Relaxed structures: Zn0.1875Cd0.8125Te/MgTe on Zn0.5Cd0.5Te(001)

Each layer is strained to the substrate's lattice, and an alloy is one quasirandom cell.

Bulk Zn0.1875Cd0.8125Te, strained in its (001) plane (Zn0.1875Cd0.8125Te), relaxed in r2SCAN+rVV10:
{"group": "Pmm2", "cell": {"a": 8.919, "b": 8.919, "c": 13.256}, "sites": [["Cd", "1b", 0, 0.5, 0.0621], ["Cd", "1c", 0.5, 0, 0.0626], ["Cd", "1c", 0.5, 0, 0.5629], ["Cd", "1d", 0.5, 0.5, 0.0621], ["Cd", "1d", 0.5, 0.5, 0.563], ["Cd", "4i", 0.2417, 0.2466, 0.3149], ["Cd", "4i", 0.2433, 0.2484, 0.8102], ["Te", "2e", 0.2374, 0, 0.1821], ["Te", "2e", 0.2383, 0, 0.6803], ["Te", "2f", 0.2376, 0.5, 0.6821], ["Te", "2f", 0.2491, 0.5, 0.19], ["Te", "2g", 0, 0.2383, 0.9446], ["Te", "2g", 0, 0.2498, 0.4521], ["Te", "2h", 0.5, 0.249, 0.4352], ["Te", "2h", 0.5, 0.25, 0.933], ["Zn", "1a", 0, 0, 0.0629], ["Zn", "1a", 0, 0, 0.5625], ["Zn", "1b", 0, 0.5, 0.5629]]}

Bulk MgTe, strained in its (001) plane (MgTe), relaxed in r2SCAN+rVV10:
{"group": "C2", "cell": {"a": 6.307, "b": 6.307, "c": 4.575, "beta": 133.58}, "sites": [["Mg", "2b", 0, 0.8749, 0.5], ["Te", "2a", 0, 0.1251, 0]]}

A superlattice of the two layers (20 Cd, 24 Mg, 48 Te and 4 Zn atoms), relaxed in r2SCAN:
96
Lattice="8.9194 0 0 0 8.9194 0 0 0 39.7683" pbc="T T T"
Cd 0 4.46 0.748
Zn 0 0 0.783
Cd 4.46 0 0.829
Cd 4.46 4.459 0.818
Te 2.104 0 2.385
Te 6.816 0 2.385
Te 2.201 4.46 2.482
Te 6.718 4.46 2.482
Cd 2.146 2.201 4.144
Cd 6.773 2.201 4.144
Cd 2.146 6.718 4.144
Cd 6.773 6.718 4.144
Te 4.46 2.221 5.733
Te 4.46 6.699 5.733
Te 0 2.228 5.972
Te 0 6.691 5.972
Zn 0 0 7.435
Cd 4.46 0 7.434
Zn 0 4.46 7.442
Cd 4.46 4.46 7.432
Te 2.126 0 8.997
Te 6.794 0 8.997
Te 2.12 4.46 9.02
Te 6.799 4.46 9.02
Cd 2.162 2.216 10.721
Cd 6.758 2.216 10.721
Cd 2.162 6.703 10.721
Cd 6.758 6.703 10.721
Te 4.46 2.232 12.336
Te 4.46 6.688 12.336
Te 0 2.128 12.522
Te 0 6.791 12.522
Cd 4.46 0 14.047
Cd 4.46 4.46 14.045
Zn 0 0 14.095
Cd 0 4.46 14.092
Te 2.14 0 15.655
Te 6.779 0 15.655
Te 2.246 4.46 15.767
Te 6.674 4.46 15.767
Cd 2.216 2.194 17.419
Cd 6.704 2.194 17.419
Cd 2.216 6.725 17.419
Cd 6.704 6.725 17.419
Te 4.46 2.208 19.12
Te 4.46 6.712 19.12
Te 0 2.222 19.152
Te 0 6.698 19.152
Mg 4.46 4.46 20.741
Mg 0 0 20.798
Mg 4.46 0 20.783
Mg 0 4.46 20.781
Te 2.234 0 22.436
Te 6.685 0 22.436
Te 2.241 4.46 22.414
Te 6.678 4.46 22.414
Mg 2.233 2.235 24.074
Mg 6.686 2.235 24.074
Mg 2.233 6.684 24.074
Mg 6.686 6.684 24.074
Te 0 2.232 25.719
Te 4.46 2.231 25.726
Te 0 6.688 25.719
Te 4.46 6.688 25.726
Mg 0 0 27.369
Mg 4.46 0 27.373
Mg 0 4.46 27.37
Mg 4.46 4.46 27.374
Te 2.23 0 29.022
Te 6.69 0 29.022
Te 2.229 4.46 29.019
Te 6.69 4.46 29.019
Mg 2.232 2.233 30.67
Mg 6.687 2.233 30.67
Mg 2.232 6.687 30.67
Mg 6.687 6.687 30.67
Te 0 2.235 32.314
Te 4.46 2.242 32.325
Te 0 6.684 32.314
Te 4.46 6.677 32.325
Mg 0 0 33.953
Mg 4.46 0 33.955
Mg 0 4.46 33.971
Mg 4.46 4.46 33.999
Te 2.229 0 35.598
Te 6.69 0 35.598
Te 2.214 4.46 35.642
Te 6.705 4.46 35.642
Mg 2.209 2.209 37.271
Mg 6.71 2.209 37.271
Mg 2.209 6.71 37.271
Mg 6.71 6.71 37.271
Te 0 2.116 38.948
Te 4.46 2.228 38.876
Te 4.46 6.691 38.876
Te 0 6.803 38.948
